Relaxed point defects in Cd2SnSiAs4 (I-4)

Each is one defect in a periodic cell, named by the atoms that it adds and removes. Nearby atoms may have rearranged, and its site needn't be the most stable one. Unless it was free, the lattice is the bulk crystal's, which may come from another functional.

One interstitial As atom (As25Cd12Si6Sn6, charge +2, atomic moments summing to 0.5 μB), loosely relaxed in r2SCAN:
49
Lattice="3.0121 -9.0364 -5.7522 3.0121 9.0364 -5.7522 9.0364 -3.0121 5.7522" pbc="T T T"
Cd 6.026 -1.769 -8.689
As 4.402 -4.837 -7.382
As 4.455 1.331 -7.387
As 7.846 -1.185 -7.075
Cd 3.098 -2.986 -5.886
Sn 6.092 -6.101 -5.749
Cd 9.066 -3.115 -5.678
Sn 5.998 0.055 -5.664
Sn 5.969 6.014 -5.71
As 13.11 -4.116 -4.477
As 4.73 4.034 -4.346
As 4.64 -7.615 -4.186
As 7.349 -4.416 -4.207
As 4.634 -1.654 -4.233
As 10.582 -1.516 -4.226
As 7.368 1.695 -4.199
As 2.466 4.849 -3.754
Cd 9.087 -5.999 -2.95
Cd 3.003 -5.933 -2.901
Si 5.979 -3.037 -2.865
Si 11.909 -2.905 -2.886
Cd 2.976 -0.095 -2.862
Cd 8.921 0.025 -2.882
Si 6.081 -8.935 -2.848
Cd 8.959 5.933 -2.843
Si 6.019 2.9 -2.729
As 7.494 -7.575 -1.561
As 10.654 -4.385 -1.575
As 10.693 1.57 -1.628
As 10.579 -10.474 -1.54
As 4.604 -4.385 -1.482
As 1.34 -1.703 -1.511
As 7.393 -1.689 -1.539
As 4.624 1.489 -1.492
As 7.4 4.289 -1.455
Cd 11.897 -0.262 -0.164
Cd 0.071 0.067 -0.061
Sn 9.023 -9.016 -0.026
Cd 6.037 -6.041 -0.022
Sn 8.969 -3.12 -0.029
Sn 9.075 2.852 -0.021
Cd 6.002 -0.145 0.057
As 10.458 -7.384 1.425
As 10.343 -1.545 1.523
As 7.643 1.31 1.52
As 7.62 -4.678 1.56
As 4.319 -1.433 1.619
Si 9.052 -6.065 2.805
Si 8.944 -0.158 2.817

One interstitial As atom (As25Cd12Si6Sn6, charge -2, atomic moments summing to 0.5 μB), relaxed in r2SCAN:
49
Lattice="3.0121 -9.0364 -5.7522 3.0121 9.0364 -5.7522 9.0364 -3.0121 5.7522" pbc="T T T"
Si 9.134 -0.041 -8.557
Cd 6.418 -2.83 -8.312
As 4.488 1.578 -7.002
As 8.015 -1.331 -6.92
Sn 5.662 -5.88 -5.901
Sn 6.038 5.976 -5.754
Sn 6.11 0.004 -5.694
Cd 9.034 2.975 -5.704
Cd 9.258 -3.321 -5.517
As 4.657 -1.647 -4.261
As 4.774 -7.745 -4.173
As 7.299 -4.495 -4.249
As 10.826 -1.687 -4.178
As 7.392 1.644 -4.138
As 4.613 4.485 -4.144
As 12.056 -5.704 -3.961
As 13.827 -4.104 -3.774
Cd 9.121 -0.06 -2.963
Cd 3.042 0.061 -2.96
Cd 3.125 -6.117 -2.869
Si 6.047 -3.039 -2.926
Si 5.963 3.033 -2.876
Cd 9.045 -5.873 -2.826
Cd 9.08 5.933 -2.813
Si 12.257 -2.803 -2.67
As 13.101 -7.229 -2.244
As 10.871 1.544 -1.738
As 1.487 -1.657 -1.597
As 7.404 -1.635 -1.603
As 7.477 -7.634 -1.483
As 4.683 -4.4 -1.53
As 10.685 -4.218 -1.519
As 4.495 1.763 -1.548
As 7.462 4.23 -1.535
As 10.693 -10.513 -1.411
Sn 8.599 2.096 -0.433
Cd 5.744 -0.126 -0.261
Cd 12.079 -6.012 -0.14
Sn 9.077 -9.05 0.019
Sn 9.001 -2.963 0.006
Cd 0.134 -0.079 0.008
Cd 11.95 0.136 0.172
As 10.589 -7.46 1.458
As 7.736 -4.674 1.531
As 4.404 -1.494 1.568
As 10.28 -1.339 1.56
As 7.054 1.001 1.7
Si 9.199 -6.069 2.772
Si 8.772 -0.053 2.826

One interstitial Si atom (As24Cd12Si7Sn6, charge +4), relaxed in r2SCAN:
49
Lattice="3.0121 -9.0364 -5.7522 3.0121 9.0364 -5.7522 9.0364 -3.0121 5.7522" pbc="T T T"
Si 8.847 -0.026 -8.685
Cd 5.973 2.953 -8.667
Cd 6.023 -3.003 -8.65
As 7.569 -1.369 -7.279
As 4.377 1.408 -7.273
As 4.465 -4.603 -7.225
Sn 6.055 -6.029 -5.756
Cd 8.998 -2.936 -5.755
Sn 5.981 0.028 -5.766
Cd 3.09 -3.003 -5.688
Cd 3.046 3.081 -5.738
Cd 2.986 8.78 -5.683
Sn 12.013 -0.01 -5.537
As 4.564 -7.652 -4.331
As 7.38 -4.364 -4.252
As 7.431 1.622 -4.282
As 13.305 -4.464 -4.164
As 4.674 -1.576 -4.179
As 4.695 4.45 -4.207
As 10.598 -1.651 -4.138
Si 9.04 -9.107 -3.056
Si 6.041 -2.986 -2.903
Cd 3.029 0.02 -2.878
Cd 8.98 0.037 -2.862
Si 6.054 2.996 -2.942
Cd 9.013 5.718 -2.887
Cd 9.077 -5.702 -2.826
Si 12.025 -2.984 -2.83
Si 12.056 2.989 -2.85
As 7.531 -7.822 -1.729
As 4.685 -4.463 -1.67
As 10.554 -10.307 -1.611
As 1.429 -1.645 -1.567
As 4.641 1.673 -1.572
As 7.45 -1.674 -1.52
As 10.646 1.619 -1.544
As 7.296 4.37 -1.487
As 10.746 -4.333 -1.405
Sn 3.038 -3.159 -0.156
Cd 6.018 -0.001 -0.18
Sn 9.019 3.049 -0.107
Sn 9.113 -2.931 0.036
Cd 6.017 -5.881 0.056
As 7.779 -4.638 1.493
As 10.433 -7.365 1.553
As 4.325 -1.436 1.609
As 10.473 -1.324 1.568
As 7.673 1.444 1.709
Si 9.175 0.047 2.931

One interstitial Si atom (As24Cd12Si7Sn6, charge +3, atomic moments summing to 0.5 μB), relaxed in r2SCAN:
49
Lattice="3.0121 -9.0364 -5.7522 3.0121 9.0364 -5.7522 9.0364 -3.0121 5.7522" pbc="T T T"
Cd 6.039 -3.019 -8.652
Si 8.901 -0.02 -8.693
Cd 6.009 2.964 -8.636
As 4.45 -4.643 -7.281
As 7.615 -1.385 -7.299
As 4.399 1.372 -7.284
Sn 6.049 -6.049 -5.791
Cd 9.024 -2.981 -5.771
Sn 6.013 -0.004 -5.778
Cd 3.059 3.043 -5.765
Cd 3.068 -3.041 -5.74
Cd 2.993 8.865 -5.715
Sn 12.026 -0.015 -5.532
As 4.59 -7.648 -4.308
As 7.385 -4.4 -4.275
As 7.429 1.605 -4.272
As 13.361 -4.444 -4.183
As 4.679 -1.629 -4.228
As 4.686 4.417 -4.223
As 10.613 -1.673 -4.141
Si 9.033 -9.058 -2.962
Cd 9.074 -5.812 -2.879
Si 6.042 -3.024 -2.923
Cd 3.051 -0.017 -2.921
Cd 9.014 0.032 -2.866
Si 6.055 2.989 -2.944
Si 12.068 2.997 -2.859
Cd 9.04 5.81 -2.901
Si 12.043 -3.016 -2.845
As 10.602 -10.339 -1.573
As 7.464 -7.758 -1.62
As 4.678 -4.436 -1.615
As 7.459 -1.694 -1.572
As 1.428 -1.632 -1.564
As 4.642 1.652 -1.601
As 10.726 -4.38 -1.462
As 10.669 1.623 -1.545
As 7.348 4.367 -1.526
Cd 6.042 -0.019 -0.208
Sn 3.024 -3.114 -0.108
Sn 9.048 3.053 -0.087
Cd 6.027 -5.938 0.041
Sn 9.092 -2.981 -0.004
As 7.757 -4.649 1.498
As 10.478 -1.378 1.519
As 10.453 -7.379 1.572
As 4.379 -1.385 1.552
As 7.675 1.362 1.59
Si 9.163 -0.005 2.864

One interstitial Sn atom (As24Cd12Si6Sn7, charge +4), loosely relaxed in r2SCAN:
49
Lattice="3.0121 -9.0364 -5.7522 3.0121 9.0364 -5.7522 9.0364 -3.0121 5.7522" pbc="T T T"
Cd 6.058 -3.009 -8.671
Si 8.845 -0.036 -8.678
Cd 5.963 2.949 -8.696
As 7.58 -1.391 -7.275
As 4.387 1.384 -7.296
As 4.529 -4.57 -7.193
Sn 5.992 5.769 -5.978
Cd 9.012 -2.958 -5.753
Sn 5.988 0.017 -5.776
Cd 3.02 3.022 -5.769
Sn 6.073 -6.02 -5.72
Cd 3.111 -2.98 -5.694
Cd 3.04 8.743 -5.66
Sn 12.069 -0.043 -5.533
As 4.576 -7.657 -4.319
As 7.429 1.61 -4.289
As 13.328 -4.487 -4.173
As 7.42 -4.38 -4.222
As 10.628 -1.672 -4.154
As 4.69 -1.574 -4.17
As 4.662 4.394 -4.24
Sn 9.106 -9.197 -3.141
Si 6.054 2.991 -2.964
Cd 8.946 5.731 -2.972
Si 6.054 -3 -2.91
Cd 3.024 0.007 -2.875
Cd 9.001 0.018 -2.902
Si 12.054 2.991 -2.887
Cd 9.067 -5.761 -2.765
Si 12.035 -3.015 -2.843
As 4.704 -4.502 -1.696
As 7.462 -7.804 -1.627
As 1.431 -1.677 -1.588
As 10.675 1.599 -1.591
As 4.606 1.714 -1.606
As 10.765 -10.368 -1.461
As 7.476 -1.686 -1.545
As 7.302 4.367 -1.51
As 10.742 -4.331 -1.398
Cd 5.937 -0.036 -0.339
Sn 9.08 3.058 -0.174
Cd 6.019 -5.914 0.044
Sn 9.111 -2.929 0.046
As 4.174 -1.474 1.438
As 10.444 -7.348 1.525
As 7.759 -4.635 1.479
As 10.472 -1.333 1.582
As 7.831 1.566 1.703
Si 9.244 0.083 2.971

One interstitial Sn atom (As24Cd12Si6Sn7, charge +2), loosely relaxed in r2SCAN:
49
Lattice="3.0121 -9.0364 -5.7522 3.0121 9.0364 -5.7522 9.0364 -3.0121 5.7522" pbc="T T T"
Cd 6.101 -2.742 -8.292
As 4.621 1.185 -7.505
As 4.307 -4.719 -7.193
As 7.834 -1.29 -7.121
Cd 3.335 2.795 -6.083
Sn 11.983 -0.022 -5.759
Sn 6.038 -6.069 -5.748
Sn 6.074 -0.014 -5.7
Cd 9.065 -3.092 -5.63
As 4.634 -7.675 -4.249
As 13.348 -4.465 -4.239
As 7.35 -4.43 -4.193
As 4.649 -1.623 -4.222
As 10.665 -1.628 -4.172
As 7.392 1.664 -4.213
As 4.627 4.41 -4.244
Cd 3.07 -5.948 -2.991
Si 6.035 -9.012 -2.909
Cd 9.023 -6.012 -2.857
Si 12.011 -3.061 -2.899
Si 5.99 -3.024 -2.88
Cd 3.026 -0.012 -2.871
Cd 8.987 -0.02 -2.876
Si 5.96 2.973 -2.91
As 7.282 4.472 -1.671
As 7.412 -7.659 -1.555
As 1.338 -1.629 -1.594
As 7.376 -1.646 -1.55
As 10.641 1.632 -1.585
As 10.553 -10.518 -1.478
As 4.606 -4.38 -1.532
As 10.645 -4.39 -1.532
As 4.627 1.62 -1.538
Sn 8.845 3.09 -0.155
Sn 2.964 -2.969 -0.073
Sn 9 -3.018 -0.051
Cd 6.013 -6.027 -0.04
Cd 12.004 -5.98 0.041
Cd 6.008 -0.029 -0.01
Cd 12.029 5.956 0.026
Sn 10.819 1.448 1.409
As 10.364 -7.43 1.492
As 7.641 -4.638 1.493
As 4.329 -1.384 1.491
As 10.381 -1.414 1.539
As 7.614 1.375 1.545
Si 9.014 -6.028 2.808
Cd 5.988 -3.002 2.762
Si 8.899 -0.117 2.956

One interstitial Sn atom (As24Cd12Si6Sn7, charge +3, atomic moments summing to 0.6 μB), relaxed in r2SCAN:
49
Lattice="3.0121 -9.0364 -5.7522 3.0121 9.0364 -5.7522 9.0364 -3.0121 5.7522" pbc="T T T"
Cd 6.046 -3.023 -8.656
Si 8.886 -0.038 -8.662
Cd 5.988 2.964 -8.648
As 4.479 -4.63 -7.259
As 7.597 -1.401 -7.275
As 4.392 1.37 -7.284
Sn 5.951 5.847 -5.92
Sn 6.054 -6.039 -5.757
Sn 6.002 -0.001 -5.769
Cd 3.083 -3.03 -5.736
Cd 9.02 -2.987 -5.746
Cd 8.973 3.137 -5.662
Cd 3.087 8.838 -5.665
Sn 12.044 -0.029 -5.528
As 4.609 -7.637 -4.268
As 7.403 -4.41 -4.241
As 13.394 -4.422 -4.18
As 4.684 -1.628 -4.212
As 7.406 1.601 -4.248
As 4.639 4.378 -4.234
As 10.623 -1.674 -4.138
Sn 9.046 -9.058 -3.042
Cd 9.093 -5.846 -2.857
Si 6.041 -3.03 -2.914
Cd 3.058 -0.02 -2.901
Cd 9.013 0.027 -2.871
Si 6.039 2.997 -2.94
Cd 9.02 5.857 -2.919
Si 12.046 -3.02 -2.847
As 4.663 -4.45 -1.63
As 7.468 -1.705 -1.573
As 1.412 -1.649 -1.597
As 10.683 1.628 -1.579
As 4.624 1.677 -1.592
As 10.744 -10.398 -1.461
As 7.349 -7.71 -1.485
As 10.732 -4.383 -1.457
As 7.342 4.395 -1.541
Cd 6.032 -0.015 -0.275
Sn 9.126 3.135 -0.156
Sn 9.092 -2.99 0
Cd 12.05 0 -0.025
As 4.222 -1.463 1.432
As 7.733 -4.631 1.495
As 10.476 -1.4 1.535
As 7.84 1.465 1.495
As 10.455 -7.37 1.55
Si 9.046 -6.036 2.852
Si 9.203 0.017 2.877

As in place of one Cd atom (As25Cd11Si6Sn6, charge +3), relaxed in r2SCAN:
48
Lattice="3.0121 -9.0364 -5.7522 3.0121 9.0364 -5.7522 9.0364 -3.0121 5.7522" pbc="T T T"
As 6.025 -0.002 -11.496
Cd 6.124 -3.037 -8.609
Si 9.004 -0.09 -8.626
Cd 5.927 3.052 -8.62
As 4.389 -4.624 -7.314
As 4.413 1.387 -7.268
As 7.635 -1.392 -7.225
Sn 6.034 -6.009 -5.858
Cd 3.028 3.034 -5.763
Cd 9.013 3.001 -5.772
Cd 9.005 -3.074 -5.716
Sn 6.002 0.002 -5.73
Sn 11.969 0.031 -5.673
Sn 6.054 6.013 -5.696
As 4.568 -7.663 -4.269
As 13.501 -4.387 -4.256
As 7.32 -4.452 -4.195
As 4.606 -1.627 -4.212
As 10.632 -1.641 -4.203
As 7.402 1.617 -4.227
As 4.667 4.377 -4.217
Cd 9.032 -5.998 -2.883
Si 5.984 -3.008 -2.892
Si 12.08 -2.937 -2.896
Cd 8.99 -0.007 -2.87
Cd 3.059 0.093 -2.905
Si 6.046 2.995 -2.89
Si 11.947 3.056 -2.89
Cd 9.03 5.939 -2.873
As 7.395 -7.67 -1.595
As 4.593 -4.381 -1.564
As 10.72 -4.396 -1.612
As 10.662 1.617 -1.558
As 10.688 -10.472 -1.458
As 7.393 -1.664 -1.542
As 1.364 -1.539 -1.496
As 4.687 1.624 -1.521
As 7.395 4.367 -1.506
Sn 9.076 -3.011 -0.078
Sn 9.035 2.959 -0.053
Cd 12.038 -6.011 -0.016
Cd 6.086 0.002 0.02
As 10.381 -7.335 1.546
As 7.658 -4.602 1.462
As 10.433 -1.401 1.484
As 4.43 -1.385 1.564
As 7.686 1.381 1.606
Si 9.121 -0.039 2.857

Cd in place of one As atom (As23Cd13Si6Sn6, charge -1), relaxed in r2SCAN:
48
Lattice="3.0121 -9.0364 -5.7522 3.0121 9.0364 -5.7522 9.0364 -3.0121 5.7522" pbc="T T T"
Cd 6.113 -2.936 -8.679
Cd 5.747 3.014 -8.576
Si 9.055 -0.08 -8.414
As 4.43 -4.564 -7.423
As 4.376 1.258 -7.176
As 7.736 -1.537 -7.116
Sn 5.912 -6.077 -5.856
Cd 3.079 -3.011 -5.795
Sn 6.092 -0.075 -5.708
Cd 3.025 3.025 -5.731
Cd 9.141 -3.152 -5.6
As 7.348 -4.48 -4.252
As 13.428 -4.389 -4.25
As 4.651 -1.636 -4.179
As 10.75 -1.637 -4.164
As 7.463 1.617 -4.245
As 4.698 4.41 -4.247
Cd 4.591 -7.694 -4.07
Cd 8.964 -6.074 -2.878
Si 6.04 -3.073 -2.919
Si 12.055 -3.078 -2.852
Cd 9.054 -0.019 -2.864
Si 6.083 3.013 -2.933
Cd 3.021 0.038 -2.84
As 10.593 -10.321 -1.673
As 4.633 -4.477 -1.614
As 4.672 1.725 -1.601
As 7.465 4.409 -1.585
As 10.628 -4.429 -1.544
As 7.38 -1.666 -1.543
As 10.693 1.657 -1.548
As 7.488 -7.756 -1.423
As 1.352 -1.549 -1.449
Sn 3.03 -3.03 -0.055
Cd 5.981 0.033 -0.067
Cd 11.865 -11.854 -0.029
Cd 6.085 -6.031 -0.028
Sn 9.05 -2.991 -0.024
Sn 9.047 3.02 -0.032
Sn 9.137 -9.025 0.083
As 7.659 -4.581 1.52
As 10.396 -1.359 1.526
As 4.305 -1.322 1.462
As 7.625 1.414 1.464
As 10.422 -7.28 1.572
Cd 5.96 -2.942 2.746
Si 9.024 0.082 2.808
Si 9.031 -5.931 2.901

Cd in place of one As atom (As23Cd13Si6Sn6, charge -3), relaxed in r2SCAN:
48
Lattice="3.0121 -9.0364 -5.7522 3.0121 9.0364 -5.7522 9.0364 -3.0121 5.7522" pbc="T T T"
Cd 6.092 -2.936 -8.677
Si 9.05 -0.163 -8.534
As 4.388 -4.553 -7.422
As 4.384 1.314 -7.232
As 7.727 -1.538 -7.13
Sn 5.802 -6.078 -5.8
Cd 3.055 -2.994 -5.759
Cd 3.005 -8.898 -5.693
Sn 6.081 -0.037 -5.749
Cd 3.056 3.027 -5.734
Cd 9.138 -3.129 -5.589
As 7.346 -4.467 -4.271
As 7.479 1.63 -4.259
As 4.716 4.439 -4.252
As 13.408 -4.363 -4.244
As 4.671 -1.605 -4.182
As 10.749 -1.623 -4.161
Cd 4.616 -7.661 -3.98
Cd 2.821 -6.005 -3.05
Cd 8.923 -6.104 -2.879
Si 6.046 -3.07 -2.907
Si 6.094 3.022 -2.931
Si 12.033 -3.066 -2.827
Cd 9.074 0.008 -2.848
Cd 3.041 0.067 -2.806
As 4.58 -4.455 -1.653
As 10.705 -10.392 -1.598
As 4.654 1.79 -1.568
As 7.472 4.399 -1.559
As 7.411 -7.8 -1.478
As 10.594 -4.436 -1.542
As 7.375 -1.636 -1.541
As 1.352 -1.535 -1.47
As 10.696 1.688 -1.514
Cd 6.044 -6.027 -0.125
Sn 3.081 -2.974 -0.057
Cd 5.879 0.004 -0.057
Sn 9.134 -9.024 0.025
Sn 9.029 -2.981 -0.016
Sn 9.018 3.004 0.027
As 10.354 -7.262 1.547
As 7.634 -4.622 1.47
As 10.398 -1.35 1.518
As 7.583 1.354 1.475
As 4.422 -1.452 1.582
Si 8.998 0.049 2.819
Si 9.025 -5.918 2.878
Cd 6.091 -3.008 2.854

Cd in place of one As atom (As23Cd13Si6Sn6, charge -2, atomic moments summing to 0.5 μB), relaxed in r2SCAN:
48
Lattice="3.0121 -9.0364 -5.7522 3.0121 9.0364 -5.7522 9.0364 -3.0121 5.7522" pbc="T T T"
Cd 6.101 -2.936 -8.673
Cd 5.8 2.999 -8.709
Si 9.062 -0.129 -8.496
As 4.405 -4.555 -7.422
As 4.377 1.295 -7.202
As 7.736 -1.533 -7.131
Sn 5.864 -6.07 -5.833
Cd 3.06 -2.998 -5.78
Sn 6.088 -0.052 -5.737
Cd 3.039 3.026 -5.726
Cd 9.134 -3.134 -5.594
As 7.346 -4.469 -4.258
As 7.47 1.625 -4.253
As 13.416 -4.375 -4.242
As 4.663 -1.618 -4.188
As 10.75 -1.626 -4.164
As 4.708 4.425 -4.246
Cd 4.61 -7.673 -4.033
Cd 8.942 -6.088 -2.877
Si 6.04 -3.067 -2.911
Cd 9.065 -0.002 -2.859
Si 6.086 3.014 -2.931
Si 12.045 -3.066 -2.837
Cd 3.029 0.048 -2.833
As 10.64 -10.353 -1.629
As 4.598 -4.46 -1.635
As 4.659 1.751 -1.587
As 7.462 4.395 -1.56
As 7.446 -7.779 -1.456
As 10.607 -4.427 -1.546
As 7.378 -1.645 -1.544
As 1.353 -1.543 -1.457
As 10.696 1.671 -1.528
Cd 6.058 -6.024 -0.083
Sn 3.057 -3.001 -0.052
Cd 5.93 0.02 -0.06
Cd 11.952 -11.88 0.017
Sn 9.035 -2.984 -0.021
Sn 9.035 3.01 0.003
Sn 9.13 -9.015 0.057
As 7.65 -4.608 1.495
As 4.389 -1.409 1.529
As 10.391 -1.355 1.526
As 7.603 1.385 1.472
As 10.394 -7.274 1.566
Cd 6.032 -2.996 2.815
Si 9.007 0.066 2.819
Si 9.031 -5.927 2.893

Cd in place of one Si atom (As24Cd13Si5Sn6, charge -2), relaxed in r2SCAN:
48
Lattice="3.0121 -9.0364 -5.7522 3.0121 9.0364 -5.7522 9.0364 -3.0121 5.7522" pbc="T T T"
Cd 6.037 -0.011 -11.476
Cd 6.079 -3.058 -8.67
Si 9.038 -0.06 -8.622
Cd 5.961 3.026 -8.531
As 4.433 -4.657 -7.263
As 7.695 -1.464 -7.289
As 4.388 1.33 -7.213
Cd 3.033 -2.998 -5.754
Sn 6.109 -0.054 -5.79
Sn 5.922 6.068 -5.805
Sn 5.966 -6.115 -5.694
Cd 9.105 -2.988 -5.642
As 7.505 1.517 -4.37
As 4.543 4.47 -4.396
As 7.352 -4.408 -4.226
As 4.663 -1.598 -4.22
As 4.59 -7.668 -4.097
As 13.475 -4.401 -4.133
As 10.744 -1.582 -4.142
Cd 9.078 -6.01 -2.958
Si 5.995 -3.022 -2.882
Si 12.086 -3.014 -2.857
Cd 3 0.038 -2.879
Cd 8.977 -0.032 -2.935
Cd 6.032 3.012 -2.858
Cd 9.09 6.007 -2.79
As 7.479 -7.698 -1.617
As 1.333 -1.592 -1.627
As 10.57 1.676 -1.627
As 10.717 -10.385 -1.529
As 4.61 -4.352 -1.511
As 10.658 -4.375 -1.544
As 7.378 -1.638 -1.527
As 4.51 1.523 -1.381
As 7.534 4.502 -1.369
Cd 6.055 -6.087 -0.094
Cd 11.976 0.079 -0.107
Sn 9.059 -9.036 -0.013
Sn 9.028 -2.991 -0.016
Sn 9.098 3.081 0.027
Cd 5.958 -0.048 0.08
As 10.408 -7.395 1.532
As 7.636 -4.633 1.474
As 10.415 -1.35 1.497
As 7.714 1.385 1.494
As 4.352 -1.483 1.575
Si 8.989 -6.015 2.831
Si 9.067 0.028 2.87

Cd in place of one Si atom (As24Cd13Si5Sn6, charge -1, atomic moments summing to 0.6 μB), relaxed in r2SCAN:
48
Lattice="3.0121 -9.0364 -5.7522 3.0121 9.0364 -5.7522 9.0364 -3.0121 5.7522" pbc="T T T"
Cd 6.037 -0.01 -11.476
Cd 6.093 -3.075 -8.645
Si 9.032 -0.058 -8.615
Cd 5.964 3.031 -8.548
As 4.441 -4.658 -7.257
As 7.695 -1.463 -7.277
As 4.388 1.339 -7.232
Cd 3.036 -2.995 -5.754
Sn 6.089 -0.051 -5.789
Sn 5.96 -6.115 -5.673
Cd 9.092 -3.007 -5.65
As 7.495 1.562 -4.394
As 4.539 4.45 -4.442
As 7.361 -4.417 -4.221
As 4.661 -1.596 -4.218
As 10.732 -1.595 -4.158
As 4.584 -7.675 -4.095
As 13.49 -4.401 -4.125
Cd 9.077 -6.02 -2.95
Si 6.008 -3.015 -2.89
Si 12.079 -3.02 -2.851
Cd 2.993 0.022 -2.875
Cd 8.968 -0.02 -2.925
Cd 6.021 3.028 -2.81
As 7.48 -7.703 -1.612
As 1.329 -1.596 -1.616
As 10.558 1.687 -1.62
As 10.719 -10.383 -1.521
As 4.618 -4.353 -1.534
As 10.657 -4.382 -1.545
As 7.38 -1.627 -1.531
As 4.489 1.527 -1.387
As 7.569 4.515 -1.385
Cd 6.069 -6.063 -0.116
Sn 2.94 -2.965 -0.064
Cd 11.945 0.032 -0.115
Sn 9.059 -9.037 -0.008
Sn 9.034 -2.994 -0.018
Cd 5.956 -0.047 0.07
Sn 9.097 3.081 0.061
As 10.41 -7.396 1.527
As 7.639 -4.63 1.473
As 10.407 -1.359 1.51
As 7.707 1.375 1.495
As 4.354 -1.474 1.577
Si 8.997 -6.018 2.83
Cd 6.103 -3.009 2.943
Si 9.067 0.03 2.884

Cd in place of one Sn atom (As24Cd13Si6Sn5, charge -2), relaxed in r2SCAN:
48
Lattice="3.0121 -9.0364 -5.7522 3.0121 9.0364 -5.7522 9.0364 -3.0121 5.7522" pbc="T T T"
Cd 6.015 0 -11.455
Si 9.052 -0.067 -8.654
Cd 6.093 -2.986 -8.623
Cd 5.96 2.978 -8.602
As 4.403 -4.636 -7.292
As 7.649 -1.324 -7.322
As 4.378 1.334 -7.293
Sn 6.028 -6.03 -5.766
Cd 8.962 -2.97 -5.805
Cd 6.018 -0.006 -5.766
Sn 12.015 0.008 -5.754
Cd 3.051 2.974 -5.787
Sn 6.04 5.99 -5.758
Cd 3.042 -2.983 -5.707
Cd 9.015 2.949 -5.665
As 4.677 -7.648 -4.203
As 7.376 -4.396 -4.218
As 13.389 -4.385 -4.176
As 4.687 -1.637 -4.207
As 10.613 -1.616 -4.249
As 7.36 1.596 -4.194
As 4.673 4.373 -4.216
Cd 9.031 -6.008 -2.869
Si 5.951 -3.047 -2.879
Si 12.015 -2.941 -2.884
Cd 3.044 -0.062 -2.889
Cd 9.024 0.052 -2.884
Si 6.093 3.01 -2.885
Si 12.047 3.009 -2.862
Cd 9.033 6.024 -2.868
As 7.398 -7.669 -1.554
As 7.416 -1.682 -1.568
As 4.643 1.66 -1.562
As 10.664 -10.397 -1.518
As 4.642 -4.46 -1.504
As 10.67 -4.373 -1.536
As 1.38 -1.644 -1.5
As 10.671 1.651 -1.501
As 7.402 4.411 -1.493
Cd 6.058 0.007 -0.064
Sn 9.037 -3.011 -0.005
Sn 9.043 3.04 0.003
As 10.389 -7.401 1.525
As 7.675 -4.637 1.546
As 4.433 -1.388 1.477
As 10.419 -1.392 1.548
As 7.67 1.391 1.528
Si 9.044 0.001 2.872

Cd in place of one Sn atom (As24Cd13Si6Sn5, charge -1, atomic moments summing to 0.6 μB), relaxed in r2SCAN:
48
Lattice="3.0121 -9.0364 -5.7522 3.0121 9.0364 -5.7522 9.0364 -3.0121 5.7522" pbc="T T T"
Cd 6.019 0.005 -11.468
Cd 6.055 -3.013 -8.651
Cd 5.992 2.993 -8.632
As 7.614 -1.322 -7.373
As 4.401 -4.636 -7.289
As 4.395 1.344 -7.336
Sn 6.036 -6.022 -5.769
Cd 8.945 -2.938 -5.797
Sn 12.023 0.007 -5.759
Cd 3.048 2.954 -5.76
Cd 3.038 -2.99 -5.705
Cd 6.025 0.001 -5.725
Cd 9.027 2.956 -5.677
Sn 6.044 5.993 -5.75
As 4.68 -7.643 -4.222
As 7.384 -4.384 -4.224
As 13.394 -4.386 -4.197
As 4.679 -1.638 -4.21
As 10.618 -1.601 -4.24
As 7.364 1.626 -4.195
As 4.681 4.363 -4.219
Si 6.044 -9.085 -2.918
Cd 9.027 -6.011 -2.878
Si 5.965 -3.04 -2.873
Si 12.009 -2.974 -2.89
Cd 3.045 -0.068 -2.876
Cd 9.012 0.045 -2.876
Si 6.083 3.015 -2.853
Si 12.05 3.001 -2.844
As 7.398 -7.665 -1.555
As 7.418 -1.68 -1.557
As 4.642 1.654 -1.553
As 10.667 -10.4 -1.522
As 4.643 -4.449 -1.509
As 10.662 -4.385 -1.534
As 1.384 -1.651 -1.492
As 10.659 1.634 -1.499
As 7.404 4.435 -1.488
Cd 6.056 0.003 -0.057
Sn 9.042 -3.016 0.007
Sn 9.028 3.033 0.016
As 10.386 -7.399 1.526
As 7.679 -4.649 1.548
As 4.436 -1.396 1.488
As 7.663 1.384 1.534
As 10.422 -1.403 1.559
Cd 6.035 -3.012 2.881
Si 9.044 0.001 2.877

Si in place of one Cd atom (As24Cd11Si7Sn6, charge +2), relaxed in r2SCAN:
48
Lattice="3.0121 -9.0364 -5.7522 3.0121 9.0364 -5.7522 9.0364 -3.0121 5.7522" pbc="T T T"
Cd 5.964 3.03 -8.653
Cd 6.081 -3.002 -8.632
Si 8.984 -0.077 -8.645
As 4.394 -4.627 -7.316
As 4.417 1.391 -7.278
As 7.635 -1.396 -7.233
Sn 6.005 -6.027 -5.831
Si 15.054 -3.009 -5.752
Cd 3.031 3.029 -5.758
Cd 9.002 -3.082 -5.713
Sn 6.002 0 -5.735
Sn 12.002 0.011 -5.702
Sn 6.027 6.038 -5.699
As 4.519 -7.733 -4.332
As 13.552 -4.316 -4.328
As 7.32 -4.458 -4.191
As 4.612 -1.621 -4.204
As 10.646 -1.64 -4.214
As 7.394 1.623 -4.226
As 4.659 4.391 -4.207
Cd 9.038 -6.019 -2.882
Si 5.983 -3.015 -2.885
Si 12.101 -2.949 -2.918
Cd 3.021 0.042 -2.865
Cd 8.998 -0.009 -2.88
Si 6.035 2.996 -2.881
Si 11.966 3.071 -2.874
Cd 9.045 5.975 -2.847
As 7.388 -7.678 -1.589
As 4.576 -4.372 -1.558
As 10.725 -4.392 -1.619
As 10.666 1.617 -1.563
As 7.397 -1.663 -1.543
As 4.664 1.625 -1.521
As 7.405 4.364 -1.508
As 10.75 -10.51 -1.412
As 1.293 -1.503 -1.425
Sn 9.082 -3.015 -0.074
Cd 6.001 -6.025 -0.024
Cd 12.042 -6.011 -0.013
Cd 6.08 0.011 0.017
Sn 9.067 2.979 -0.042
As 10.382 -7.34 1.549
As 7.657 -4.597 1.474
As 10.44 -1.408 1.495
As 4.423 -1.381 1.564
As 7.71 1.38 1.592
Si 9.112 -0.052 2.875
